Relaxed point defects in MgS (Fm-3m)

Each is one defect in a periodic cell, named by the atoms that it adds and removes. Nearby atoms may have rearranged, and its site needn't be the most stable one. Unless it was free, the lattice is the bulk crystal's, which may come from another functional.

One S vacancy (Mg27S26, charge -2), relaxed in r2SCAN:
53
Lattice="-7.8046 0 7.8046 0 7.8046 7.8046 -7.8046 7.8046 0" pbc="T T T"
Mg -2.607 0.009 2.601
S -2.566 2.6 2.598
S -5.2 5.193 2.597
Mg -2.606 5.182 2.599
S -7.767 7.791 2.59
Mg -5.195 0.008 5.191
S -5.202 2.599 5.234
S -7.809 5.228 5.187
Mg -5.198 5.182 5.191
S -2.585 5.186 5.213
S -5.185 7.725 5.213
S -10.392 7.81 5.209
Mg -7.772 7.817 5.18
Mg -10.4 10.403 5.205
S -7.766 10.407 5.155
S -7.913 2.608 7.686
Mg -7.804 0.029 7.799
S -10.416 5.227 7.793
Mg -7.807 5.189 7.794
Mg -2.633 5.189 7.814
S -5.219 5.282 7.782
S -13.013 7.793 7.835
Mg -10.422 7.817 7.827
S -7.822 7.82 7.782
Mg -5.208 7.826 7.803
S -2.595 7.776 7.807
S -10.444 10.405 7.841
Mg -7.809 10.408 7.793
S -5.202 10.409 7.768
Mg -2.613 10.403 7.814
S -7.818 13.001 7.786
Mg -5.211 12.999 7.807
Mg -13.134 10.457 8.05
Mg -15.355 10.455 10.27
Mg -13.056 12.736 10.35
S -7.819 5.282 10.384
S -10.389 7.725 10.415
Mg -7.798 7.827 10.395
S -5.203 7.814 10.399
S -7.837 10.407 10.399
Mg -5.203 10.407 10.402
S -10.44 13.019 10.406
Mg -7.795 12.998 10.392
Mg -12.956 8.087 10.452
Mg -10.658 10.357 10.531
Mg -12.879 10.356 12.754
Mg -7.788 5.19 12.971
Mg -10.402 7.816 13.004
S -7.794 7.779 13.008
Mg -7.789 10.405 12.987
S -13 13.019 12.967
Mg -10.404 12.974 13.002
S -10.293 10.396 13.115

One S vacancy (Mg27S26, charge -1, atomic moments summing to 0.3 μB), loosely relaxed in r2SCAN:
53
Lattice="-7.8046 0 7.8046 0 7.8046 7.8046 -7.8046 7.8046 0" pbc="T T T"
Mg -2.599 0.003 2.595
S -2.57 2.6 2.597
S -5.202 5.207 2.595
Mg -2.602 5.194 2.596
S -7.777 7.801 2.59
S -5.201 2.599 5.229
S -7.804 5.214 5.196
Mg -5.202 5.194 5.196
S -2.595 5.202 5.204
S -10.401 7.805 5.202
Mg -7.788 7.807 5.187
S -5.194 7.77 5.198
Mg -10.398 10.407 5.204
S -7.768 10.407 5.16
S -7.858 2.602 7.741
Mg -7.807 0.021 7.797
S -10.407 5.215 7.798
Mg -7.803 5.186 7.798
S -5.209 5.236 7.798
Mg -2.616 5.199 7.809
S -13.013 7.801 7.823
Mg -10.416 7.808 7.814
S -7.811 7.805 7.792
Mg -5.204 7.813 7.799
S -2.601 7.791 7.799
S -10.441 10.406 7.835
Mg -7.81 10.405 7.793
S -5.202 10.408 7.767
S -7.808 13.006 7.793
Mg -13.076 10.427 7.975
Mg -15.43 10.426 10.328
S -7.803 5.235 10.393
S -10.406 7.772 10.408
Mg -7.802 7.813 10.399
S -5.201 7.8 10.401
Mg -12.986 7.967 10.421
S -7.836 10.407 10.4
Mg -5.204 10.406 10.4
Mg -13.027 12.851 10.379
S -10.431 13.009 10.407
Mg -7.804 13.003 10.4
Mg -10.585 10.385 10.472
Mg -12.936 10.384 12.826
Mg -7.794 5.199 12.986
Mg -10.405 7.822 13.002
S -7.802 7.791 13.003
Mg -5.202 7.807 13.003
Mg -7.804 10.405 13.002
S -13 13.01 12.978
Mg -10.402 12.986 13.004
S -10.349 10.405 13.059
Mg -10.403 10.404 15.603
Mg -13.007 13.005 15.604

One interstitial S atom (Mg27S28, charge -2), loosely relaxed in r2SCAN:
55
Lattice="-7.8046 0 7.8046 0 7.8046 7.8046 -7.8046 7.8046 0" pbc="T T T"
Mg -5.242 5.232 0.031
Mg -7.801 7.801 0.001
S -2.607 2.609 2.606
Mg -7.762 5.231 2.561
S -5.187 5.181 2.615
Mg -5.233 7.743 2.569
Mg -10.358 7.807 2.564
S -7.806 7.808 2.621
Mg -7.802 10.358 2.575
S -5.195 2.609 5.199
S -7.797 5.201 5.208
Mg -5.224 5.212 5.235
S -2.612 5.187 5.193
Mg -10.361 5.265 5.234
S -10.404 7.81 5.206
Mg -7.802 7.804 5.178
S -5.211 7.779 5.215
Mg -2.568 7.767 5.235
Mg -10.386 10.382 5.222
S -7.809 10.397 5.21
Mg -5.219 10.379 5.205
Mg -5.243 0.01 5.25
Mg -0.026 5.233 5.252
S -7.805 2.625 7.804
S -10.403 5.2 7.803
Mg -7.805 5.18 7.804
S -5.198 5.196 7.809
S -12.985 7.809 7.802
Mg -10.431 7.804 7.809
S -7.803 7.796 7.808
Mg -5.179 7.806 7.8
S -2.622 7.809 7.805
Mg -13.034 10.359 7.812
S -10.398 10.397 7.803
Mg -7.803 10.433 7.805
S -5.209 10.396 7.806
Mg -2.572 10.365 7.804
Mg -10.358 13.036 7.787
S -7.805 12.989 7.805
S -10.075 13.281 10.109
S -13.265 10.062 10.153
Mg -10.379 5.214 10.38
S -7.811 5.198 10.41
Mg -5.279 5.302 10.35
S -10.393 7.783 10.399
Mg -7.811 7.809 10.432
S -5.2 7.817 10.407
Mg -10.402 10.394 10.395
S -7.798 10.395 10.399
Mg -5.221 10.381 10.386
S -11.74 11.801 11.684
S -7.808 7.813 12.987
Mg -7.803 10.365 13.036
S -10.155 10.106 13.257
S -13.318 13.294 13.329

One interstitial S atom (Mg27S28, charge -1, atomic moments summing to 0.6 μB), loosely relaxed in r2SCAN:
55
Lattice="-7.8046 0 7.8046 0 7.8046 7.8046 -7.8046 7.8046 0" pbc="T T T"
Mg -5.218 5.179 0.148
S -2.601 2.564 2.602
Mg -7.702 5.176 2.561
S -5.171 5.168 2.637
S -7.778 7.787 2.599
Mg -7.79 10.33 2.586
S -5.187 2.565 5.191
S -7.737 5.18 5.198
Mg -5.198 5.206 5.202
S -2.636 5.168 5.176
Mg -0.138 5.181 5.227
S -10.394 7.773 5.205
Mg -7.771 7.82 5.176
S -5.193 7.813 5.195
Mg -10.388 10.339 5.213
S -7.798 10.375 5.196
Mg -10.148 5.277 5.392
S -5.19 5.177 7.74
Mg -2.553 5.178 7.722
S -7.799 2.593 7.798
S -10.403 5.179 7.832
Mg -7.804 5.164 7.798
S -12.997 7.801 7.838
Mg -10.425 7.822 7.834
S -7.797 7.772 7.799
Mg -5.176 7.823 7.77
S -2.6 7.789 7.78
Mg -13.005 10.326 7.798
Mg -2.585 10.335 7.791
S -10.402 10.374 7.798
Mg -7.807 10.411 7.808
S -5.195 10.376 7.797
S -7.818 12.963 7.815
Mg -7.793 15.554 7.794
Mg -5.421 5.293 10.135
S -10.041 13.107 10.07
S -13.111 10.217 10.265
Mg -10.392 5.202 10.394
S -7.84 5.177 10.406
Mg -13.007 7.798 10.389
S -10.404 7.794 10.405
Mg -7.835 7.826 10.425
S -5.203 7.776 10.398
Mg -5.209 10.336 10.389
S -7.788 10.373 10.401
Mg -10.375 15.522 10.381
Mg -10.508 10.594 10.499
S -11.864 12.418 11.834
Mg -10.389 7.803 13.007
S -7.838 7.804 12.998
Mg -7.795 10.332 13.004
Mg -12.962 10.516 12.953
Mg -13.033 15.561 13.038
S -10.265 10.233 13.106
S -13.462 13.215 13.478

One interstitial Mg atom (Mg28S27, charge +2), loosely relaxed in r2SCAN:
55
Lattice="-7.8046 0 7.8046 0 7.8046 7.8046 -7.8046 7.8046 0" pbc="T T T"
Mg -2.59 2.586 0.038
Mg -5.214 5.21 0.035
Mg -2.587 0.034 2.591
Mg -5.188 2.621 2.617
S -2.608 2.605 2.609
Mg -0.036 2.585 2.591
Mg -7.769 5.21 2.591
S -5.201 5.198 2.604
Mg -2.622 5.186 2.621
S -7.802 7.798 2.605
Mg -5.213 7.765 2.592
Mg -5.214 0.035 5.217
Mg -7.766 2.587 5.216
S -5.195 2.606 5.198
Mg -2.613 2.616 5.189
S -7.762 5.198 5.204
Mg -5.186 5.186 5.184
S -2.606 5.195 5.201
Mg -0.036 5.211 5.217
S -10.41 7.849 5.199
Mg -7.806 7.803 5.191
S -5.201 7.76 5.204
Mg -2.59 7.764 5.215
S -7.844 10.408 5.197
Mg -10.144 5.466 5.466
Mg -5.464 10.138 5.467
S -7.805 2.601 7.806
Mg -5.215 2.585 7.769
S -10.406 5.198 7.849
Mg -7.803 5.19 7.806
S -5.199 5.196 7.761
Mg -2.587 5.211 7.771
S -13.005 7.798 7.806
Mg -10.418 7.803 7.803
S -7.805 7.807 7.804
Mg -5.191 7.802 7.807
S -2.605 7.799 7.806
S -10.412 10.408 7.762
Mg -7.805 10.418 7.804
S -5.198 10.406 7.848
S -7.802 13.002 7.806
Mg -7.804 15.605 7.805
Mg -5.47 5.472 10.144
Mg -10.142 10.138 10.142
S -7.852 5.196 10.409
S -10.406 7.76 10.408
Mg -7.803 7.802 10.418
S -5.197 7.855 10.411
S -13.032 10.377 10.382
S -7.762 10.406 10.412
S -10.386 13.027 10.389
Mg -11.707 11.701 11.705
S -7.805 7.8 13.004
S -10.38 10.378 13.034
S -13.026 13.028 13.023

One interstitial Mg atom (Mg28S27, charge +1, atomic moments summing to 0.3 μB), loosely relaxed in r2SCAN:
55
Lattice="-7.8046 0 7.8046 0 7.8046 7.8046 -7.8046 7.8046 0" pbc="T T T"
Mg -2.596 2.595 0.038
Mg -7.799 7.796 0.008
Mg -5.206 5.2 0.082
Mg -5.168 2.615 2.635
S -2.588 2.582 2.62
Mg -7.727 5.2 2.599
S -5.181 5.181 2.629
Mg -2.618 5.163 2.64
Mg -5.207 7.737 2.597
Mg -10.387 7.793 2.598
S -7.802 7.796 2.612
Mg -7.807 10.378 2.599
Mg -7.771 2.596 5.208
S -5.188 2.582 5.216
S -7.741 5.187 5.217
Mg -5.164 5.164 5.189
S -2.59 5.184 5.213
S -5.189 7.745 5.215
Mg -13.01 7.793 5.22
S -10.392 7.8 5.215
Mg -7.794 7.796 5.202
Mg -2.596 7.777 5.209
Mg -10.409 10.398 5.201
S -7.819 10.389 5.22
Mg -7.805 13.012 5.229
Mg -10.175 5.343 5.434
Mg -5.356 10.193 5.402
S -5.188 5.187 7.685
S -7.82 2.601 7.788
Mg -7.831 5.173 7.778
S -13 7.8 7.805
Mg -10.409 7.797 7.814
S -7.786 7.782 7.826
Mg -5.175 7.832 7.776
S -2.6 7.826 7.786
Mg -13.009 10.38 7.804
S -10.387 10.388 7.79
Mg -7.793 10.404 7.816
Mg -10.381 13.011 7.803
S -7.795 12.996 7.814
S -10.392 5.188 7.867
S -5.186 10.387 7.857
Mg -5.642 5.635 9.966
Mg -10.205 10.195 10.255
S -7.924 5.188 10.42
S -10.392 7.745 10.419
Mg -7.832 7.832 10.435
S -5.193 7.919 10.414
S -13.031 10.223 10.385
S -7.749 10.387 10.422
S -10.205 13.024 10.362
Mg -11.953 11.978 11.465
S -10.492 10.494 12.923
S -7.824 7.828 13.012
S -13.049 13.025 13.214

S in place of one Mg atom (Mg26S28, charge +2), relaxed in r2SCAN:
54
Lattice="-7.8046 0 7.8046 0 7.8046 7.8046 -7.8046 7.8046 0" pbc="T T T"
S -0.011 0.017 0.012
Mg -2.63 2.63 0
S -7.819 7.806 2.428
Mg -5.193 2.614 2.604
S -2.595 2.598 2.592
S -5.215 5.216 2.583
Mg -2.614 5.194 2.61
S -5.205 2.599 5.202
Mg -2.608 2.613 5.19
S -7.8 5.216 5.213
Mg -5.186 5.192 5.182
S -2.589 5.213 5.208
S -10.385 7.804 5.213
S -5.213 7.804 5.209
S -7.8 10.388 5.21
Mg -7.802 7.805 5.294
S -7.8 2.437 7.802
Mg -5.168 2.626 7.795
S -10.388 5.213 7.8
S -5.216 5.217 7.796
Mg -7.803 5.301 7.801
S -13.151 7.806 7.783
Mg -10.335 7.805 7.802
S -7.809 7.815 7.81
Mg -5.291 7.806 7.8
S -2.441 7.802 7.817
Mg -7.802 10.341 7.802
S -10.39 10.391 7.802
S -5.211 10.39 7.796
Mg -10.427 12.975 7.803
S -7.804 13.145 7.798
Mg -7.802 7.806 10.34
Mg -7.806 2.633 10.433
S -7.805 5.213 10.385
Mg -12.972 7.805 10.424
S -10.393 7.804 10.39
S -5.213 7.804 10.382
Mg -2.632 7.804 10.433
S -13.017 10.394 10.39
Mg -10.417 10.415 10.415
S -7.805 10.393 10.389
Mg -12.997 12.995 10.409
S -10.4 13.011 10.396
Mg -7.808 12.972 10.425
Mg -10.424 7.803 12.972
Mg -5.175 7.804 12.975
Mg -12.99 10.415 12.988
S -10.391 10.393 13.016
Mg -7.797 10.428 12.97
Mg -15.603 12.983 12.978
S -13.008 13.01 13.006
Mg -10.412 12.994 12.993
S -7.785 7.802 13.137
Mg -12.981 12.981 15.598

S in place of one Mg atom (Mg26S28, charge -2), loosely relaxed in r2SCAN:
54
Lattice="-7.8046 0 7.8046 0 7.8046 7.8046 -7.8046 7.8046 0" pbc="T T T"
Mg -0.036 2.525 2.513
S -2.659 2.619 2.595
S -5.218 5.185 2.619
Mg -2.624 5.179 2.57
S -8.051 7.801 2.811
Mg -5.12 7.803 2.799
S -5.234 2.628 5.139
Mg -2.633 2.592 5.199
S -7.833 5.195 5.17
Mg -5.243 5.168 5.208
S -2.636 5.211 5.176
Mg -0.025 5.24 5.244
S -10.419 7.806 5.159
Mg -7.848 7.804 5.234
S -5.226 7.803 5.233
S -7.834 10.412 5.172
Mg -5.244 10.44 5.207
Mg -2.532 7.804 5.28
S -12.617 7.811 7.29
S -7.859 2.779 7.774
S -10.441 5.194 7.792
Mg -7.829 5.205 7.784
S -5.207 5.18 7.788
Mg -2.578 5.238 7.793
Mg -13.141 5.353 7.812
Mg -10.275 7.804 7.798
S -7.791 7.806 7.806
Mg -5.164 7.805 7.784
S -2.699 7.804 7.795
Mg -13.134 10.271 7.804
S -10.436 10.413 7.792
Mg -7.826 10.407 7.785
S -5.208 10.423 7.786
Mg -2.578 10.372 7.794
S -7.862 12.831 7.773
S -14.277 7.804 8.705
S -5.231 7.805 10.335
Mg -2.663 7.804 10.337
Mg -7.84 13.078 10.319
S -7.839 5.199 10.405
Mg -5.244 5.16 10.372
S -10.437 7.805 10.372
Mg -7.842 7.803 10.431
S -13.023 10.422 10.418
Mg -10.429 10.429 10.375
S -7.84 10.407 10.406
Mg -5.245 10.449 10.368
S -10.462 12.989 10.4
Mg -5.311 7.804 12.783
S -7.823 7.805 12.9
S -13.038 12.983 12.949
S -10.44 10.397 12.981
Mg -7.829 10.368 13.048
Mg -10.436 13.018 13.007

S in place of one Mg atom (Mg26S28, charge -4), relaxed in r2SCAN:
54
Lattice="-7.8046 0 7.8046 0 7.8046 7.8046 -7.8046 7.8046 0" pbc="T T T"
S -7.287 7.369 0.508
S -5.256 5.238 2.54
Mg -2.559 0.027 2.579
Mg -0.028 2.536 2.562
S -2.656 2.66 2.595
S -7.97 7.949 3.168
S -5.203 2.66 5.143
S -2.656 5.205 5.142
Mg -5.257 5.251 5.134
Mg -5.219 0.028 5.239
Mg -10.382 5.241 5.22
S -7.803 5.175 5.233
Mg -0.026 5.223 5.233
S -10.438 7.805 5.164
S -5.179 7.804 5.219
Mg -10.384 10.383 5.22
S -7.802 10.439 5.17
Mg -5.24 10.384 5.22
Mg -7.774 7.767 5.432
S -12.434 7.949 7.631
S -7.962 12.478 7.642
Mg -5.236 2.534 7.769
S -7.8 2.702 7.803
Mg -7.814 5.11 7.787
S -10.366 5.176 7.799
S -5.188 5.184 7.805
Mg -2.566 5.222 7.772
Mg -10.17 7.767 7.832
Mg -5.104 7.814 7.788
S -2.688 7.793 7.814
Mg -7.774 10.202 7.829
S -10.431 10.438 7.801
S -5.181 10.369 7.793
S -7.717 7.733 7.885
Mg -7.849 13.483 9.941
Mg -13.423 7.85 9.982
Mg -10.467 5.251 10.346
Mg -5.257 10.462 10.346
S -7.796 5.185 10.414
Mg -5.208 5.207 10.394
S -10.382 7.804 10.425
S -5.185 7.799 10.417
S -13.006 10.392 10.4
Mg -10.382 10.384 10.363
S -7.809 10.37 10.422
S -10.398 12.998 10.408
Mg -7.814 7.815 10.498
S -7.789 7.792 12.912
S -10.419 10.414 12.989
Mg -7.804 10.363 13.043
S -12.999 12.999 13.01
Mg -10.357 7.804 13.051
Mg -10.364 10.364 15.604
Mg -13.465 13.482 15.557

S in place of one Mg atom (Mg26S28, charge +1, atomic moments summing to 0.7 μB), loosely relaxed in r2SCAN:
54
Lattice="-7.8046 0 7.8046 0 7.8046 7.8046 -7.8046 7.8046 0" pbc="T T T"
S -7.834 7.819 2.462
Mg -5.202 2.607 2.6
S -2.604 2.598 2.59
S -5.206 5.207 2.594
Mg -2.61 5.194 2.6
Mg -7.808 10.412 2.652
S -5.196 2.597 5.206
Mg -2.595 2.6 5.197
S -7.804 5.206 5.211
Mg -5.196 5.195 5.191
S -2.596 5.207 5.2
Mg -12.937 7.796 5.22
S -10.348 7.797 5.168
Mg -7.804 7.817 5.222
S -5.261 7.797 5.155
Mg -2.657 7.795 5.235
S -7.798 10.398 5.192
Mg -7.796 12.983 5.226
S -7.807 0.16 7.77
S -7.798 2.342 7.795
Mg -12.995 5.218 7.8
S -10.324 5.154 7.799
S -5.277 5.155 7.797
Mg -2.608 5.222 7.805
Mg -7.801 5.373 7.797
S -12.821 7.792 7.794
Mg -10.332 7.812 7.796
Mg -5.272 7.809 7.798
S -2.789 7.792 7.814
S -7.802 7.852 7.782
Mg -12.914 10.378 7.801
S -10.365 10.434 7.805
Mg -7.804 10.443 7.797
S -5.243 10.431 7.8
Mg -2.691 10.375 7.802
S -7.803 13.04 7.801
Mg -7.801 7.817 10.321
S -7.805 5.203 10.396
Mg -12.971 7.795 10.373
S -5.26 7.803 10.435
Mg -2.644 7.795 10.383
S -13.012 10.388 10.394
Mg -10.409 10.405 10.408
S -7.804 10.396 10.408
Mg -13.005 12.997 10.403
S -10.417 12.999 10.404
Mg -7.811 13.002 10.382
S -10.341 7.799 10.452
Mg -7.796 10.438 12.945
Mg -12.999 10.401 13
S -10.393 10.385 13.015
S -12.997 13 13.004
Mg -10.404 12.994 12.999
S -7.764 7.823 13.191

S in place of one Mg atom (Mg26S28, charge -1, atomic moments summing to 0.7 μB), relaxed in r2SCAN:
54
Lattice="-7.8046 0 7.8046 0 7.8046 7.8046 -7.8046 7.8046 0" pbc="T T T"
S -2.664 2.631 2.591
Mg -0.06 2.577 2.578
S -5.236 5.232 2.566
Mg -2.623 5.196 2.58
S -8.096 7.805 2.835
Mg -5.162 7.812 2.782
S -5.226 2.639 5.138
Mg -2.623 2.598 5.189
S -7.829 5.179 5.2
Mg -5.235 5.194 5.185
S -2.633 5.214 5.18
Mg -0.023 5.253 5.242
S -10.446 7.804 5.198
S -5.232 7.805 5.227
S -7.831 10.425 5.198
Mg -5.234 10.417 5.186
Mg -7.851 7.803 5.267
Mg -2.539 7.803 5.273
S -12.726 7.804 7.337
Mg -5.223 2.649 7.748
Mg -5.232 12.961 7.744
S -7.796 2.704 7.808
S -10.418 5.177 7.788
Mg -7.806 5.19 7.803
S -5.202 5.207 7.782
Mg -2.552 5.265 7.793
Mg -10.299 7.805 7.806
S -7.797 7.804 7.811
Mg -5.168 7.805 7.782
S -2.695 7.802 7.795
Mg -2.557 10.339 7.795
S -10.42 10.428 7.788
Mg -7.808 10.419 7.802
S -5.202 10.403 7.781
S -7.8 12.894 7.803
S -14.406 7.819 8.65
S -5.244 7.803 10.337
Mg -2.701 7.804 10.341
S -7.832 5.198 10.401
Mg -5.244 5.162 10.366
S -10.46 7.805 10.365
Mg -7.854 7.806 10.415
S -13.034 10.384 10.376
Mg -10.424 10.415 10.387
S -7.831 10.412 10.403
Mg -5.245 10.447 10.364
S -10.466 12.979 10.396
Mg -7.866 13.035 10.374
Mg -5.311 7.802 12.779
S -7.823 7.802 12.883
S -13.029 12.97 12.944
S -10.434 10.392 12.988
Mg -7.826 10.351 13.044
Mg -10.426 13.009 12.994

S in place of one Mg atom (Mg26S28, charge -3, atomic moments summing to 0.6 μB), relaxed in r2SCAN:
54
Lattice="-7.8046 0 7.8046 0 7.8046 7.8046 -7.8046 7.8046 0" pbc="T T T"
S -6.909 7.593 0.864
Mg -7.787 5.532 2.348
Mg -0.024 2.486 2.508
S -2.662 2.642 2.582
S -5.207 5.175 2.589
S -8.127 7.899 3.076
S -5.217 2.643 5.135
S -10.462 7.792 5.135
Mg -10.413 5.228 5.191
S -7.819 5.186 5.175
Mg -5.247 5.198 5.174
S -2.641 5.207 5.156
Mg -0.024 5.222 5.222
S -5.207 7.802 5.169
Mg -10.413 10.373 5.192
S -7.819 10.426 5.18
Mg -5.244 10.416 5.205
Mg -2.539 7.799 5.259
Mg -7.817 7.788 5.375
S -12.516 7.906 7.459
S -7.906 12.698 7.704
Mg -5.292 2.483 7.776
S -7.836 2.744 7.769
S -10.426 5.188 7.783
Mg -7.834 5.16 7.77
S -5.208 5.19 7.784
Mg -2.58 5.221 7.774
Mg -13.262 5.546 7.817
Mg -10.222 7.787 7.791
Mg -5.113 7.812 7.771
S -2.654 7.794 7.8
Mg -7.81 10.336 7.794
S -10.42 10.425 7.784
S -5.199 10.392 7.778
S -7.746 7.772 7.854
Mg -10.429 5.199 10.356
S -7.819 5.191 10.396
Mg -5.225 5.179 10.379
Mg -13.054 7.825 10.363
S -10.437 7.803 10.396
S -5.233 7.793 10.368
Mg -2.673 7.809 10.362
S -13.019 10.408 10.389
Mg -10.399 10.415 10.359
S -7.825 10.392 10.405
Mg -5.25 10.439 10.352
S -10.432 12.98 10.387
Mg -7.832 7.812 10.487
S -7.803 7.794 12.944
Mg -5.24 7.81 12.921
S -10.432 10.399 12.976
Mg -7.815 10.372 13.032
S -13.022 12.981 12.979
Mg -10.376 10.373 15.592

Mg in place of one S atom (Mg28S26, charge +2), loosely relaxed in r2SCAN:
54
Lattice="-7.8046 0 7.8046 0 7.8046 7.8046 -7.8046 7.8046 0" pbc="T T T"
S -2.754 2.58 2.571
S -5.223 5.047 2.58
Mg -2.6 5.203 2.602
S -7.664 7.938 2.638
Mg -0.442 2.728 2.731
Mg -5.076 7.358 2.734
S -5.232 2.58 5.041
Mg -2.604 2.601 5.198
Mg -10.389 5.22 5.22
S -7.787 5.203 5.206
Mg -5.202 5.205 5.203
S -2.609 5.197 5.195
S -10.411 7.818 5.198
Mg -7.796 7.812 5.239
S -5.175 7.813 5.191
S -7.802 10.428 5.191
Mg -7.802 13.04 5.238
Mg -5.186 10.425 5.255
Mg -5.076 2.732 7.349
S -10.402 5.203 7.822
Mg -7.791 5.235 7.818
S -5.175 5.19 7.809
Mg -15.59 7.819 7.823
Mg -10.372 7.812 7.814
S -7.799 7.809 7.812
Mg -5.188 7.797 7.796
S -2.562 7.831 7.829
S -10.423 10.429 7.807
Mg -7.814 10.418 7.795
S -5.232 10.381 7.773
Mg -2.636 10.413 7.789
Mg -10.372 13.04 7.806
S -7.78 13.037 7.83
Mg -5.195 12.979 7.791
S -12.972 7.941 7.944
S -7.644 2.633 7.961
Mg -13.514 9.899 9.885
Mg -5.295 10.312 10.309
S -7.798 5.189 10.435
Mg -5.182 5.26 10.427
S -10.423 7.815 10.435
Mg -7.813 7.797 10.421
S -5.229 7.775 10.378
Mg -2.631 7.79 10.411
Mg -10.351 10.426 10.424
S -7.835 10.381 10.377
S -10.398 13.013 10.416
Mg -7.818 12.979 10.414
Mg -10.374 7.811 13.041
S -7.781 7.831 13.045
Mg -5.199 7.789 12.977
S -10.391 10.42 13.022
Mg -7.819 10.413 12.973
S -12.998 13.014 13.017

Mg in place of one S atom (Mg28S26, charge +4), loosely relaxed in r2SCAN:
54
Lattice="-7.8046 0 7.8046 0 7.8046 7.8046 -7.8046 7.8046 0" pbc="T T T"
Mg -2.595 0.02 2.616
S -2.619 2.577 2.581
S -5.202 5.033 2.583
Mg -2.616 5.123 2.586
Mg -0.25 2.728 2.729
S -7.439 7.948 2.659
Mg -5.231 7.177 3.309
S -5.212 2.593 5.049
Mg -2.571 2.614 5.18
S -7.745 5.213 5.24
Mg -10.385 5.251 5.231
S -2.65 5.267 5.161
S -10.351 7.83 5.154
S -7.768 10.444 5.206
Mg -5.201 5.143 5.277
Mg -7.82 7.842 5.329
Mg -2.603 7.879 5.296
S -5.185 7.878 5.487
Mg -5.187 10.434 5.485
Mg -5.049 3.064 7.287
S -13.021 7.603 7.491
Mg -10.467 7.8 7.748
S -10.348 5.18 7.839
Mg -2.55 5.308 7.807
Mg -7.851 10.434 7.81
Mg -2.713 10.439 7.828
S -10.555 10.461 7.842
S -7.82 13.003 7.811
Mg -5.194 12.966 7.782
Mg -7.784 5.29 7.851
S -5.158 5.354 7.887
S -7.901 7.861 7.899
Mg -5.21 7.882 7.928
S -2.476 7.905 7.888
S -5.239 10.432 7.89
S -7.282 2.584 8.13
Mg -13.308 9.024 9.27
S -11.035 8.202 10.326
S -7.819 5.259 10.433
Mg -5.201 5.465 10.417
Mg -7.715 7.838 10.413
S -5.173 7.879 10.415
S -7.792 10.387 10.382
Mg -5.207 10.38 10.383
S -10.399 13.041 10.422
Mg -7.795 12.966 10.398
Mg -10.179 10.549 10.464
Mg -5.188 7.792 12.9
S -7.877 7.855 12.931
Mg -7.788 10.424 12.923
S -13.001 12.899 12.877
Mg -7.81 5.249 13.025
S -10.385 10.462 13.051
Mg -7.78 7.745 15.497

Mg in place of one S atom (Mg28S26, charge -2), loosely relaxed in r2SCAN:
54
Lattice="-7.8046 0 7.8046 0 7.8046 7.8046 -7.8046 7.8046 0" pbc="T T T"
Mg -2.606 2.609 0.008
Mg -5.199 2.605 2.599
S -2.602 2.604 2.6
Mg -7.815 5.232 2.587
S -5.199 5.208 2.603
S -7.886 7.745 2.586
Mg -10.391 7.781 2.614
Mg -5.234 7.792 2.624
S -7.748 10.407 5.141
Mg -7.797 2.602 5.195
S -5.205 2.602 5.201
S -7.798 5.215 5.198
Mg -5.188 5.234 5.22
S -2.579 5.182 5.215
Mg -12.996 7.771 5.229
S -10.391 7.83 5.223
Mg -7.763 7.817 5.168
Mg -10.369 10.407 5.24
S -5.182 7.747 5.278
S -7.915 2.602 7.688
S -5.222 5.266 7.727
S -13.028 7.761 7.746
Mg -5.382 2.638 7.757
S -10.412 5.222 7.808
Mg -7.797 5.196 7.811
Mg -15.599 7.813 7.815
S -7.822 7.828 7.795
Mg -5.213 7.78 7.786
S -2.602 7.8 7.806
Mg -7.839 10.408 7.765
S -5.198 10.411 7.802
Mg -10.446 13.004 7.844
S -7.818 12.984 7.784
Mg -10.453 7.825 7.853
S -10.463 10.415 7.866
Mg -7.838 2.576 10.228
Mg -10.378 5.242 10.414
S -7.858 5.244 10.384
Mg -5.173 5.216 10.386
S -10.347 7.768 10.429
Mg -7.828 7.77 10.399
S -5.202 7.807 10.403
Mg -12.995 10.402 10.392
S -7.798 10.409 10.406
S -10.319 13.073 10.425
Mg -10.353 10.438 10.59
Mg -10.412 7.815 13
S -7.798 7.796 13.006
Mg -12.829 10.376 13.037
Mg -15.559 12.997 12.962
Mg -10.411 13.004 13
S -10.291 10.408 13.124
S -12.982 13.055 13.062
Mg -13.018 13.045 15.579

Mg in place of one S atom (Mg28S26, charge -4), loosely relaxed in r2SCAN:
54
Lattice="-7.8046 0 7.8046 0 7.8046 7.8046 -7.8046 7.8046 0" pbc="T T T"
Mg -5.199 2.602 2.599
S -2.606 2.604 2.614
Mg -7.817 5.231 2.602
S -5.201 5.203 2.599
S -7.893 7.734 2.602
Mg -7.809 2.599 5.218
S -5.2 2.606 5.174
S -7.817 5.211 5.219
Mg -5.2 5.236 5.216
S -2.596 5.224 5.2
S -10.4 7.797 5.2
Mg -7.761 7.836 5.177
Mg -10.358 10.412 5.201
S -5.191 7.743 5.296
S -7.843 10.404 5.334
S -7.887 2.606 7.725
S -5.208 5.273 7.712
S -13.019 7.742 7.705
S -10.359 10.409 7.671
Mg -5.234 2.612 7.824
Mg -13.003 5.236 7.788
S -10.385 5.214 7.793
Mg -7.764 5.17 7.847
Mg -15.574 7.845 7.839
Mg -10.452 7.844 7.837
S -7.81 7.794 7.805
Mg -5.205 7.78 7.79
S -2.587 7.795 7.791
Mg -7.846 10.409 7.806
S -5.203 10.408 7.828
Mg -10.444 12.975 7.83
S -7.804 13.025 7.808
Mg -10.384 5.24 10.405
S -7.883 5.271 10.408
S -10.325 7.744 10.406
Mg -13.021 7.846 10.414
Mg -7.825 7.774 10.403
S -5.203 7.807 10.407
Mg -15.563 10.401 10.358
Mg -12.998 10.406 10.393
S -7.794 10.41 10.394
Mg -12.997 12.964 10.405
S -10.316 13.084 10.404
Mg -10.392 15.586 10.406
Mg -10.436 10.42 10.464
Mg -10.44 7.848 12.967
S -7.818 7.794 13.016
Mg -12.974 10.403 12.964
Mg -15.564 12.972 12.979
Mg -10.439 12.978 12.972
Mg -13.006 15.58 13.021
S -10.318 10.413 13.089
S -12.996 13.074 13.104
Mg -10.399 10.408 15.595
